Relaxed crystal structures

Ca3SnI8 (R-3m), relaxed in r2SCAN+rVV10:
{"group": "R-3m", "cell": {"a": 4.47, "c": 83.993}, "sites": [["Ca", "3a", 0, 0, 0], ["Ca", "6c", 0, 0, 0.083], ["Sn", "3b", 0, 0, 0.5], ["I", "6c", 0, 0, 0.1889], ["I", "6c", 0, 0, 0.2714], ["I", "6c", 0, 0, 0.3544], ["I", "6c", 0, 0, 0.4374]]}

Rb2SnI6 (P21/c), relaxed in r2SCAN+rVV10:
{"group": "P2_1/n", "cell": {"a": 7.904, "b": 7.997, "c": 11.913, "beta": 90.95}, "sites": [["Sn", "2a", 0, 0, 0], ["Rb", "4e", 0.9763, 0.5488, 0.2505], ["I", "4e", 0.0472, 1.0102, 0.2409], ["I", "4e", 0.2959, 0.2053, 0.9762], ["I", "4e", 0.7944, 0.2962, 0.0141]]}

SnI3 (R-3), relaxed in r2SCAN+rVV10:
{"group": "R-3", "cell": {"a": 7.333, "c": 20.527}, "sites": [["Sn", "3a", 0, 0, 0], ["Sn", "3b", 0, 0, 0.5], ["I", "18f", 0.3356, 0.3113, 0.0804]]}

SnI4 (P2/c), relaxed in r2SCAN+rVV10:
{"group": "P2/c", "cell": {"a": 7.148, "b": 8.282, "c": 7.119, "beta": 107.74}, "sites": [["Sn", "2e", 0, 0.1527, 0.25], ["I", "4g", 0.2402, 0.1188, 0.9851], ["I", "4g", 0.264, 0.3716, 0.4793]]}

Bi2Sn3I6 (P-3m1), relaxed in r2SCAN+rVV10:
{"group": "P-3m1", "cell": {"a": 4.443, "c": 25.721}, "sites": [["Bi", "2d", "1/3", "2/3", 0.032], ["I", "2c", 0, 0, 0.1512], ["Sn", "2d", "2/3", "1/3", 0.2247], ["I", "2d", "1/3", "2/3", 0.2975], ["I", "2d", "2/3", "1/3", 0.4269], ["Sn", "1b", 0, 0, 0.5]]}

BiSnI2 (R-3m), relaxed in r2SCAN+rVV10:
{"group": "R-3m", "cell": {"a": 4.43, "c": 56.122}, "sites": [["Bi", "6c", 0, 0, 0.3186], ["Sn", "6c", 0, 0, 0.4369], ["I", "6c", 0, 0, 0.0698], ["I", "6c", 0, 0, 0.1962]]}

BiSnI2 (R-3m), relaxed in r2SCAN+rVV10:
{"group": "R-3m", "cell": {"a": 4.459, "c": 110.406}, "sites": [["Bi", "6c", 0, 0, 0.3449], ["Bi", "6c", 0, 0, 0.0263], ["Sn", "6c", 0, 0, 0.4043], ["Sn", "6c", 0, 0, 0.4681], ["I", "6c", 0, 0, 0.2794], ["I", "6c", 0, 0, 0.0878], ["I", "6c", 0, 0, 0.2155], ["I", "6c", 0, 0, 0.1517]]}

Bi2Sn5I10 (R-3m), relaxed in r2SCAN+rVV10:
{"group": "R-3m", "cell": {"a": 4.454, "c": 119.21}, "sites": [["Bi", "6c", 0, 0, 0.3264], ["Sn", "6c", 0, 0, 0.3816], ["Sn", "6c", 0, 0, 0.4408], ["Sn", "3b", 0, 0, 0.5], ["I", "6c", 0, 0, 0.0325], ["I", "6c", 0, 0, 0.2694], ["I", "6c", 0, 0, 0.0917], ["I", "6c", 0, 0, 0.2102], ["I", "6c", 0, 0, 0.151]]}

BiSnI2 (R-3m), relaxed in r2SCAN:
{"group": "R-3m", "cell": {"a": 4.463, "c": 58.737}, "sites": [["Bi", "6c", 0, 0, 0.3193], ["Sn", "6c", 0, 0, 0.4372], ["I", "6c", 0, 0, 0.0717], ["I", "6c", 0, 0, 0.1975]]}

Bi2Sn5I10 (P-3m1), relaxed in r2SCAN+rVV10:
{"group": "P-3m1", "cell": {"a": 4.439, "c": 40.115}, "sites": [["Bi", "2d", "1/3", "2/3", 0.0206], ["I", "2d", "2/3", "1/3", 0.0999], ["Sn", "2c", 0, 0, 0.147], ["I", "2d", "1/3", "2/3", 0.1939], ["I", "2d", "2/3", "1/3", 0.2766], ["Sn", "2c", 0, 0, 0.3235], ["I", "2d", "1/3", "2/3", 0.3704], ["I", "2d", "2/3", "1/3", 0.4531], ["Sn", "1b", 0, 0, 0.5]]}
